Relaxed structures: Zn0.4375Cd0.5625Se/MgS0.875Se0.125 on InP(001)

Each layer is strained to the substrate's lattice, and an alloy is one quasirandom cell.

Bulk MgS0.875Se0.125, strained in its (001) plane (16 Mg, 14 S and 2 Se atoms), relaxed in r2SCAN+rVV10:
32
Lattice="8.3226 0 0 0 8.3226 0 0 0 10.7433" pbc="T T T"
Mg 0.063 4.155 0.636
Mg 0.005 0.005 0.663
Mg 4.157 0.063 0.717
Mg 4.1 4.1 0.662
S 2.069 0.013 2.036
S 6.255 0.011 2.024
Se 6.249 4.145 2.039
S 2.075 4.154 2.053
Mg 6.244 2.014 3.441
Mg 2.077 2.076 3.386
Mg 2.084 6.253 3.375
Mg 6.241 6.301 3.406
S 0.012 2.07 4.723
S 4.149 2.065 4.734
S 0.009 6.252 4.716
S 4.155 6.257 4.725
Mg 0.003 0.003 6.036
Mg 4.163 4.164 6.037
Mg 8.32 4.157 6.02
Mg 4.156 8.32 6.073
S 2.064 0.011 7.365
S 6.257 0.009 7.371
S 2.07 4.15 7.355
S 6.252 4.155 7.362
Mg 2.012 6.245 8.649
Mg 2.076 2.077 8.7
Mg 6.253 2.084 8.712
Mg 6.302 6.241 8.68
S 4.154 2.068 10.034
Se 4.146 6.256 10.048
S 0.013 2.074 10.051
S 0.01 6.248 10.065

A superlattice of the two layers (14 Cd, 24 Mg, 21 S, 27 Se and 10 Zn atoms), relaxed in r2SCAN:
96
Lattice="8.3226 0 0 0 8.3226 0 0 0 33.9578" pbc="T T T"
Zn 0.034 0.017 0.659
Cd 4.109 0.013 0.658
Zn 0.025 4.143 0.665
Cd 4.124 4.145 0.676
Se 6.343 8.32 2.045
Se 6.355 4.166 2.087
Se 1.963 0.09 2.171
Se 1.953 4.057 2.195
Zn 2.005 2.055 3.639
Cd 6.289 2.062 3.673
Cd 2.023 6.247 3.675
Cd 6.305 6.263 3.677
Se 4.024 2.077 5.042
Se 0.116 1.96 5.207
Se 4.163 6.237 5.201
Se 0.002 6.355 5.359
Cd 4.104 0.049 6.746
Cd 0.033 4.111 6.724
Cd 4.096 4.103 6.742
Zn 0.033 0.041 6.754
Se 6.35 0.124 8.162
Se 1.95 0.002 8.296
Se 6.242 4.045 8.268
Se 2.049 4.161 8.402
Zn 2.016 2.055 9.686
Zn 6.315 2.056 9.676
Zn 2.006 6.269 9.694
Cd 6.314 6.274 9.68
Se 4.166 2.046 10.897
Se 4.046 6.26 11.027
Se 0.002 2.074 11.139
Se 0.117 6.245 11.266
Cd 4.109 4.106 12.532
Zn 0.032 0.039 12.569
Cd 4.121 0.042 12.585
Zn 0.035 4.12 12.567
Se 6.337 4.157 13.949
Se 6.353 0.005 13.974
Se 1.963 0.122 14.088
Se 1.973 4.028 14.088
Cd 2.048 6.242 15.536
Zn 2.034 2.065 15.582
Cd 6.278 2.09 15.586
Cd 6.287 6.233 15.568
Se 4.044 2.066 17.015
Se 0.112 2.074 17.111
Se 4.155 6.258 17.116
Se 0.017 6.254 17.208
Mg 4.076 4.14 18.523
Mg 0.023 0.027 18.646
Mg 4.143 0.025 18.583
Mg 0.087 4.142 18.597
S 6.225 0.021 19.923
Se 6.221 4.141 19.921
S 2.104 0.009 19.97
S 2.105 4.158 19.983
Mg 6.229 2.021 21.339
Mg 2.102 2.077 21.303
Mg 2.096 6.252 21.292
Mg 6.235 6.303 21.302
S 0.011 2.072 22.598
S 4.158 2.072 22.649
S 0.006 6.255 22.604
S 4.164 6.255 22.631
Mg 0.008 0.011 23.926
Mg 0.001 4.155 23.907
Mg 4.17 4.168 23.943
Mg 4.163 8.32 23.963
S 2.073 0.014 25.241
S 6.26 0.016 25.249
S 2.073 4.151 25.238
S 6.26 4.15 25.246
Mg 2.032 6.25 26.523
Mg 6.302 6.244 26.541
Mg 2.089 2.076 26.579
Mg 6.245 2.084 26.597
S 0.014 2.069 27.897
S 4.158 2.068 27.927
S 0.014 6.258 27.899
Se 4.159 6.258 27.932
Mg 0.004 0.004 29.245
Mg 0.062 4.162 29.187
Mg 4.112 4.102 29.301
Mg 4.167 0.063 29.36
S 2.041 0.009 30.618
S 6.29 0.003 30.637
S 2.042 4.155 30.617
Se 6.293 4.163 30.638
Mg 2.018 2.081 31.938
Mg 2.034 6.244 31.933
Mg 6.306 2.023 32.019
Mg 6.303 6.303 32.039
S 4.14 2.081 33.148
S 4.133 6.24 33.184
S 0.027 2.075 33.388
S 0.049 6.248 33.408
